Relaxed structures: amorphous Bi65Pb35 oxide

A learned potential made each cell by melting and quenching, and DFT then relaxed it at 0 K.

A cell of the glass, with its volume free (Bi28O57Pb15), relaxed in r2SCAN+rVV10:
100
Lattice="12.4766 0 0 0 12.4766 0 0 0 12.4766" pbc="T T T"
Bi 1.565 3.824 0.129
Bi 10.51 5.279 0.288
O 8.673 1.887 0.539
Bi 4.727 6.029 0.69
O 6.751 6.96 0.654
Bi 6.292 9.199 0.729
O 2.368 5.689 0.834
O 7.215 11.654 0.876
Bi 2.648 9.57 0.987
O 10.048 11.932 1.108
O 0.481 0.672 1.195
Bi 10.809 1.517 1.166
Pb 5.379 0.749 1.339
O 2.999 2.617 1.271
Bi 10.317 8.771 1.397
O 4.337 7.993 1.499
O 6.129 3.059 1.57
O 4.119 10.797 1.978
O 0.408 3.739 2.069
O 8.372 8.679 2.276
O 11.169 7.092 2.383
Bi 8.51 11.73 2.597
Pb 7.655 6.415 2.786
O 1.5 9.932 2.817
Pb 1.599 1.762 2.852
O 5.255 5.81 2.955
Pb 4.473 3.641 3.06
O 6.977 0.802 3.238
O 9.614 1.039 3.252
Bi 0.945 5.354 3.287
Pb 12.191 11.194 3.295
Bi 8.044 2.718 3.373
O 10.559 9.578 3.563
O 4.21 0.825 3.706
Pb 4.438 7.634 3.932
Bi 3.498 11.183 3.984
O 6.613 7.847 4.274
O 6.148 3.026 4.538
O 11.673 5.329 4.5
Bi 11.258 7.52 4.526
O 1.623 3.963 4.739
Bi 8.353 9.197 4.675
O 11.89 1.918 4.817
O 9.198 7.256 4.798
O 5.471 11.016 4.883
Bi 5.772 0.879 5.14
O 8.76 2.452 5.43
Bi 10.239 0.85 5.592
O 12.061 11.407 5.627
Bi 12.346 3.555 6.118
Bi 3.719 4.278 6.257
O 4.332 6.374 6.261
O 3.388 9.539 6.315
Bi 1.627 0.3 6.368
O 3.816 0.159 6.602
O 9.659 9.473 6.701
Pb 6.616 6.844 6.808
Bi 2.347 7.743 6.922
Pb 7.946 3.902 6.958
O 1.548 2.314 7.05
O 0.402 8.792 7.181
Bi 4.834 10.798 7.172
O 10.99 1.709 7.419
O 6.811 9.057 7.361
Bi 11.67 10.457 7.434
O 2.267 4.86 7.723
O 5.146 3.831 7.798
O 9.952 4.397 7.957
O 1.042 11.762 8.117
Bi 8.524 9.499 8.505
O 7.951 2.409 8.594
O 2.941 7.99 8.902
Bi 1.792 3.266 9.095
O 6.232 6.724 9.135
Pb 5.854 2.005 9.23
Bi 10.223 2.634 9.193
O 12.27 3.742 9.207
Pb 11.107 5.874 9.194
O 9.087 7.597 9.186
O 3.701 10.796 9.233
Bi 4.518 5.346 9.459
Pb 1.644 10.015 9.56
Bi 5.058 8.647 9.95
O 5.603 3.895 10.599
O 2.384 4.859 10.632
O 9.808 4.878 10.786
Bi 7.939 6.787 10.879
O 7.115 8.829 11.119
Pb 4.031 11.921 11.118
O 4.327 7.042 11.193
O 6.576 1.488 11.428
Pb 1.712 6.847 11.359
Pb 0.762 0.648 11.503
O 11.063 1.034 11.525
Pb 8.533 0.051 11.645
O 4.62 9.873 11.824
O 2.039 11.106 11.8
O 12.389 5.531 11.99
Bi 7.197 3.33 12.194
O 9.703 7.215 12.366

A cell of the glass, with its volume free (Bi28O57Pb15), relaxed in r2SCAN+rVV10:
100
Lattice="12.4303 0 0 0 12.4303 0 0 0 12.4303" pbc="T T T"
O 8.234 12.087 0.353
O 9.459 9.657 0.488
O 5.247 0.155 0.566
Bi 11.118 8.199 0.661
O 0.683 6.209 0.866
O 2.645 11.735 0.865
O 9.565 4.51 1.051
Bi 10.47 11.458 1.077
Pb 5.874 8.125 1.24
O 4.005 9.51 1.228
O 12.107 9.961 1.269
O 12.386 3.362 1.559
Pb 3.555 1.337 1.679
Bi 1.678 4.56 1.731
Bi 9.324 2.527 2.196
Pb 6.719 11.598 2.294
O 10.198 7.767 2.55
Bi 2.475 10.39 2.497
O 7.525 3.714 2.599
O 6.994 8.999 2.942
O 9.322 11.037 3.069
O 7.713 1.155 3.22
O 2.324 0.182 3.302
O 4.861 1.192 3.482
Bi 8.756 5.553 3.546
Bi 0.119 0.652 3.645
O 9.943 3.806 3.837
Bi 9.006 9.03 3.764
O 1.584 4.949 3.867
O 4.165 10.736 3.923
O 10.342 1.184 4.153
Bi 6.623 2.748 4.318
Bi 3.871 0.132 5.008
O 0.367 2.25 4.995
O 7.152 5.06 4.998
Bi 8.776 12.357 5.003
Bi 2.352 3.459 5.145
O 0.311 11.725 5.21
Pb 5.402 6.34 5.289
O 9.818 6.201 5.436
Pb 5.496 9.737 5.505
O 8.168 2.223 5.778
Bi 10.293 2.63 5.768
Bi 11.96 5.572 5.767
O 4.025 4.771 5.901
O 9.503 10.297 5.866
O 5.848 11.985 5.868
Pb 1.122 9.573 6.35
O 3.501 9.42 6.517
O 0.398 7.311 6.591
Pb 8.292 7.321 6.708
O 10.182 0.615 6.819
O 1.421 4.335 6.8
Pb 0.066 0.428 7.155
Pb 3.038 6.034 7.546
O 5.466 6.448 7.688
O 11.508 5.175 7.843
Bi 9.584 10.509 7.899
O 9.878 8.404 7.987
Bi 6.487 0.266 8.128
Pb 6.309 3.971 8.165
O 11.656 10.868 8.212
O 2.021 11.4 8.333
O 5.252 1.902 8.52
O 8.445 5.968 8.478
O 4.681 11.729 8.58
Bi 12.064 7.341 8.736
O 1.192 8.899 8.714
Pb 3.481 9.717 8.671
Bi 3.142 0.81 8.763
Pb 9.612 4.105 8.787
O 3.133 4.192 9.045
O 7.25 8.45 9.15
Bi 0.952 3.931 9.162
O 12.418 1.294 9.827
Bi 5.628 7.161 9.767
O 1.011 5.968 9.877
O 7.754 3.198 9.992
Bi 8.985 7.433 10.016
O 5.705 4.957 10.143
Bi 0.241 10.478 10.098
Bi 10.365 1.049 10.193
O 6.988 12.262 10.295
O 11.615 8.764 10.692
O 3.052 0.595 10.838
O 9.588 5.202 10.763
Bi 3.873 3.867 11.044
O 10.728 11.621 11.159
O 1.668 3.383 11.288
O 7.279 6.78 11.285
Bi 8.054 10.499 11.305
Bi 7.648 4.632 11.643
Pb 1.938 7.136 11.647
Pb 1.056 1.271 11.842
Pb 6.928 1.335 11.859
O 10.473 2.246 11.916
O 3.512 5.673 11.992
Bi 4.224 11.017 11.963
Bi 11.281 4.253 12.298
O 6.303 9.889 12.323

A cell of the glass, with its volume free (Bi28O57Pb15), relaxed in r2SCAN+rVV10:
100
Lattice="12.552 0 0 0 12.552 0 0 0 12.552" pbc="T T T"
O 10.054 7.013 0.226
Pb 11.354 8.829 0.341
Pb 8.47 12.023 0.276
Bi 2.827 11.819 0.359
O 7.203 2.52 0.482
O 4.232 4.597 0.59
O 2.878 9.731 0.821
Pb 5.017 2.437 0.975
O 11.861 3.839 1.229
Bi 1.738 5.369 1.314
O 0.157 6.852 1.412
O 0.215 11.742 1.371
O 7.061 11.614 1.905
O 9.834 12.291 2.033
Pb 10.378 2.145 2.138
Bi 7.911 4.357 2.206
Pb 11.02 5.711 2.231
Bi 5.053 6.05 2.498
Bi 1.694 1.752 2.606
O 5.847 3.995 2.59
Bi 5.35 10.286 2.573
O 3.868 11.8 2.595
O 7.322 6.368 2.653
O 10.973 9.369 2.676
O 2.661 6.49 2.923
Bi 1.759 8.645 2.94
Bi 11.549 11.459 3.106
O 12.239 1.486 3.201
O 2.053 3.737 3.163
Bi 8.897 9.077 3.176
O 3.675 9.211 3.761
Pb 7.798 12.45 3.836
O 1.209 10.672 4.042
O 12.197 5.437 4.195
O 7.921 3.637 4.356
O 5.991 11.112 4.413
O 2.138 0.967 4.518
O 8.962 10.675 4.494
O 5.055 5.614 4.566
O 9.27 7.645 4.648
Bi 3.108 11.522 4.742
O 6.211 8.228 4.875
Pb 5.47 3.459 4.953
Bi 1.553 4.996 4.951
O 1.531 8.125 5.15
Bi 7.466 6.486 5.227
Bi 4.027 7.758 5.493
Bi 12.443 1.209 5.572
Pb 11.196 6.726 5.835
O 0.837 3.132 5.904
O 10.742 2.422 5.983
Bi 0.356 9.633 6.084
Bi 8.746 3.26 6.286
Pb 6.741 9.922 6.321
O 4.422 9.702 6.463
O 9.562 5.21 6.64
O 6.668 4.271 6.709
O 1.799 10.997 6.792
O 0.52 5.582 7.108
O 3.559 4.664 7.225
O 7.427 7.44 7.274
Bi 2.717 2.282 7.402
O 0.546 1.298 7.7
Pb 12.069 3.584 7.827
O 3.682 7.484 7.809
O 0.677 8.709 8.065
O 10.224 7.675 8.21
O 4.768 2.494 8.343
Bi 3.503 9.546 8.382
Bi 5.512 4.457 8.536
Bi 2.305 5.833 8.468
Bi 8.593 6.381 8.58
Pb 1.092 11.986 8.839
O 3.081 0.496 8.862
O 1.757 3.46 8.925
O 5.505 10.285 9.005
Bi 12.006 7.638 9.357
Bi 4.985 0.863 9.797
O 6.707 3.157 10.007
Pb 9.175 9.8 10.012
O 3.77 5.002 10.195
O 8.2 7.763 10.344
O 11.274 9.296 10.369
O 4.005 8.532 10.667
Bi 5.606 9.85 11.022
Pb 2.376 3.269 11.117
O 4.085 1.936 11.341
Bi 8.144 3.482 11.423
O 1.398 11.234 11.387
O 4.508 11.569 11.518
Pb 1.941 8.748 11.636
Pb 11.705 3.195 11.692
Bi 4.612 6.172 11.697
O 0.672 1.489 11.816
Bi 12.073 12.286 11.983
O 9.096 9.75 12.328
O 7.515 5.308 12.355
O 10.515 1.548 12.518
O 2.772 6.79 12.505
Bi 8.071 7.494 12.491
